Relaxed structures: Fm-3m Cs2TeCl6(100) on I-4 Cu2ZnSnS4(001)

1 cell of Cs2TeCl6(100) on 2 of Cu2ZnSnS4(001), with [011] along [110]; the film is strained by +3.9% and +3.9% in the plane and −3.5% along its normal. The learned potential PET-MAD placed the film on the substrate, for up to three pairs of terminations. DFT then relaxed up to 6 Å on each side of the interface, with the rest of the substrate held and the rest of the film rigid, and the same atoms of each slab alone.

The interface (24 Cl, 8 Cs, 20 Cu, 40 S, 10 Sn, 4 Te and 10 Zn atoms), relaxed in r2SCAN+rVV10:
116
Lattice="5.3958 5.3958 0 -5.3958 5.3958 0 0 0 61.44" pbc="T T F"
Cu 2.668 2.717 6.755
Zn 0.033 10.752 6.927
S -1.291 3.991 7.315
S 1.276 6.786 7.31
S 1.306 1.464 7.71
S -1.312 9.31 7.706
Cu -0.228 2.874 8.927
Sn -2.445 5.202 8.902
Sn 2.458 5.595 8.893
Cu 0.237 7.917 8.924
S -1.304 1.371 10.298
S 1.247 4.002 10.296
S -1.238 6.794 10.302
S 1.303 9.428 10.294
Zn -2.701 2.701 11.605
Zn 2.698 2.699 11.576
Cu 0.001 5.392 11.619
Cu 5.391 5.397 11.588
S -1.393 4.125 12.895
S 4.003 4.125 12.895
S -4.003 6.666 12.895
S 1.393 6.666 12.895
Sn 0 2.698 14.287
Cu -2.698 5.396 14.287
Cu 2.698 5.396 14.287
Sn 0 8.094 14.287
S -3.968 4.091 15.68
S 1.427 4.091 15.68
S -1.427 6.701 15.68
S 3.968 6.701 15.68
Zn 0 0 16.98
Cu -2.698 2.698 16.98
Cu 2.698 2.698 16.98
Zn 0 5.396 16.98
S 1.305 1.427 18.28
S -1.305 3.968 18.28
S 1.305 6.823 18.28
S -1.305 9.364 18.28
Cu 0 2.698 19.672
Sn -2.698 5.396 19.672
Sn 2.698 5.396 19.672
Cu 0 8.094 19.672
S -1.27 1.393 21.064
S 1.27 4.003 21.064
S -1.27 6.789 21.064
S 1.27 9.399 21.064
Cu 0 0 22.364
Zn -2.698 2.698 22.364
Zn 2.698 2.698 22.364
Cu 0 5.396 22.364
S -1.393 4.125 23.664
S 4.003 4.125 23.664
S -4.003 6.666 23.664
S 1.393 6.666 23.664
Sn 0 2.698 25.056
Cu -2.698 5.396 25.056
Cu 2.698 5.396 25.056
Sn 0 8.094 25.056
S -3.968 4.091 26.449
S 1.427 4.091 26.449
S -1.427 6.701 26.449
S 3.968 6.701 26.449
Zn -5.392 5.396 27.745
Cu -2.7 8.091 27.742
Zn -0.009 5.392 27.768
Cu 2.696 8.093 27.758
S 1.25 1.481 29.033
S -1.226 9.28 29.025
S -1.354 3.995 29.083
S 1.348 6.789 29.072
Sn 2.739 5.263 30.408
Sn -2.728 5.501 30.447
Cu -0.015 2.77 30.486
Cu 0.047 8.002 30.539
S -1.268 1.326 31.821
S 1.433 3.869 31.895
S -1.476 6.94 31.923
S 1.14 9.602 31.862
Cu 0.07 5.493 32.091
Zn 2.333 7.852 32.429
Cl 1.287 6.816 34.277
Cs 3.998 4.137 34.514
Cl -1.407 1.532 36.995
Cl -3.983 4.11 37.002
Te 1.447 6.968 37.024
Cl 1.468 4.414 37.094
Cl -1.103 6.987 37.101
Cl 1.439 1.552 39.421
Cs -1.254 4.253 39.399
Cs 4.151 4.272 39.477
Cl 1.485 6.997 39.484
Cl -1.118 1.602 41.952
Te 1.448 1.561 41.953
Cl 1.487 4.131 41.953
Cl -3.99 4.389 41.951
Cl -1.381 6.912 41.953
Cl 1.448 6.958 44.429
Cl 1.446 1.561 44.489
Cs -1.256 4.256 44.457
Cs 4.144 4.256 44.458
Cl -1.381 1.516 46.966
Cl -3.909 4.131 46.965
Cl 1.406 4.389 46.964
Cl -1.118 6.998 46.965
Te 1.448 6.957 46.965
Cs -1.251 4.258 49.434
Cl 1.448 1.563 49.522
Cl 1.45 6.952 49.525
Cs 4.139 4.258 49.55
Cl -1.116 1.6 51.991
Cl 1.423 4.122 51.999
Cl -3.919 4.391 51.991
Cl -1.383 6.914 51.992
Te 1.445 1.559 52.058
Cs -1.252 4.258 54.204
Cl 1.443 1.552 54.642

The strained slab of Fm-3m Cs2TeCl6(100) alone (24 Cl, 8 Cs and 4 Te atoms), relaxed in r2SCAN+rVV10:
36
Lattice="5.3958 5.3958 0 -5.3958 5.3958 0 0 0 33.6" pbc="T T F"
Cl 1.593 4.351 6.636
Cs -1.105 7.051 7.075
Te 1.598 4.356 9.219
Cl 1.627 1.791 9.279
Cl 4.163 4.328 9.271
Cl -0.965 4.382 9.278
Cl 1.57 6.919 9.27
Cs -1.099 1.658 11.708
Cl -3.797 4.355 11.744
Cl 1.602 4.359 11.749
Cs -1.095 7.061 11.821
Te -3.795 4.358 14.289
Cl -1.228 4.4 14.287
Cl -3.836 6.925 14.288
Cl 1.645 7.187 14.289
Cl -0.97 9.715 14.289
Cs -1.095 1.666 16.793
Cl -3.796 4.36 16.825
Cl 1.599 4.358 16.765
Cs -1.094 7.058 16.794
Cl 1.645 1.791 19.302
Cl -0.97 4.319 19.301
Te 1.6 4.358 19.301
Cl 4.168 4.4 19.3
Cl 1.559 6.925 19.3
Cs -1.097 1.661 21.77
Cl -3.798 4.358 21.858
Cl 1.605 4.356 21.86
Cs -1.097 7.063 21.886
Cl -1.23 4.329 24.327
Cl -3.835 6.922 24.327
Cl 1.643 7.189 24.328
Cl -0.961 9.779 24.334
Te -3.793 4.361 24.394
Cs -1.097 1.662 26.54
Cl -3.787 4.363 26.978

The interface (24 Cl, 8 Cs, 20 Cu, 40 S, 10 Sn, 4 Te and 10 Zn atoms), relaxed in r2SCAN+rVV10:
116
Lattice="5.3958 5.3958 0 -5.3958 5.3958 0 0 0 61.44" pbc="T T F"
Sn -2.011 4.812 6.662
Cu -0.123 2.827 7.581
S 1.45 4.235 7.78
S 3.944 6.588 7.781
S -4.053 4.078 7.882
S -1.204 6.821 7.863
Zn 2.673 2.724 8.952
Zn 2.616 7.963 9.037
Cu 0.039 0.102 9.052
Cu -0.026 5.345 9.114
S 4.023 4.155 10.397
S -1.45 4.073 10.467
S 1.371 6.588 10.487
S -3.949 6.685 10.452
Sn 0.007 2.693 11.794
Cu -2.689 5.389 11.836
Cu 2.738 5.356 11.83
Sn -0.009 8.102 11.777
S -3.968 4.091 13.228
S 1.427 4.091 13.228
S -1.427 6.701 13.228
S 3.968 6.701 13.228
Zn 0 0 14.528
Cu -2.698 2.698 14.528
Cu 2.698 2.698 14.528
Zn 0 5.396 14.528
S 1.305 1.427 15.828
S -1.305 3.968 15.828
S 1.305 6.823 15.828
S -1.305 9.364 15.828
Cu 0 2.698 17.22
Sn -2.698 5.396 17.22
Sn 2.698 5.396 17.22
Cu 0 8.094 17.22
S -1.27 1.393 18.612
S 1.27 4.003 18.612
S -1.27 6.789 18.612
S 1.27 9.399 18.612
Cu 0 0 19.912
Zn -2.698 2.698 19.912
Zn 2.698 2.698 19.912
Cu 0 5.396 19.912
S -1.393 4.125 21.212
S 4.003 4.125 21.212
S -4.003 6.666 21.212
S 1.393 6.666 21.212
Sn 0 2.698 22.604
Cu -2.698 5.396 22.604
Cu 2.698 5.396 22.604
Sn 0 8.094 22.604
S -3.968 4.091 23.997
S 1.427 4.091 23.997
S -1.427 6.701 23.997
S 3.968 6.701 23.997
Zn 0 0 25.297
Cu -2.698 2.698 25.297
Cu 2.698 2.698 25.297
Zn 0 5.396 25.297
S 1.305 1.427 26.597
S -1.305 3.968 26.597
S 1.305 6.823 26.597
S -1.305 9.364 26.597
Sn -2.69 5.405 27.945
Sn 2.705 5.401 28.007
Cu -0.007 8.086 27.956
Cu 0.008 2.705 28.077
S -1.274 6.761 29.318
S 1.274 9.432 29.285
S -1.296 1.355 29.482
S 1.32 4.047 29.49
Cu 0.055 5.531 30.744
Zn -2.532 8.15 30.718
Zn 2.583 8.1 30.684
Cu 0.039 10.708 30.757
S 1.266 1.5 31.987
S -1.225 3.947 31.964
S 0.77 7.316 31.978
S -0.701 8.916 31.988
Cu -2.869 5.232 32.281
Sn -0.382 2.32 33.727
Cl 1.464 4.236 34.384
Cs -1.121 7.01 34.792
Cl 1.595 1.776 37.141
Cl -0.972 4.334 37.142
Te 1.586 4.334 37.088
Cl 4.131 4.328 37.098
Cl 1.578 6.88 37.106
Cs -1.111 1.634 39.506
Cl -3.807 4.337 39.512
Cl 1.599 4.345 39.567
Cs -1.1 7.045 39.573
Te -3.803 4.341 42.049
Cl -1.236 4.383 42.048
Cl -3.844 6.908 42.048
Cl 1.637 7.171 42.05
Cl -0.978 9.699 42.049
Cl 1.591 4.341 44.526
Cs -1.103 1.65 44.554
Cl -3.804 4.343 44.586
Cs -1.102 7.041 44.554
Cl 1.637 1.775 47.062
Cl -0.978 4.303 47.062
Te 1.593 4.341 47.062
Cl 4.16 4.384 47.06
Cl 1.552 6.908 47.061
Cs -1.105 1.645 49.531
Cl -3.806 4.342 49.619
Cl 1.597 4.34 49.621
Cs -1.104 7.047 49.646
Cl -1.238 4.312 52.088
Cl -3.842 6.906 52.087
Cl 1.636 7.173 52.088
Cl -0.969 9.763 52.095
Te -3.801 4.344 52.155
Cs -1.105 1.646 54.3
Cl -3.794 4.347 54.738
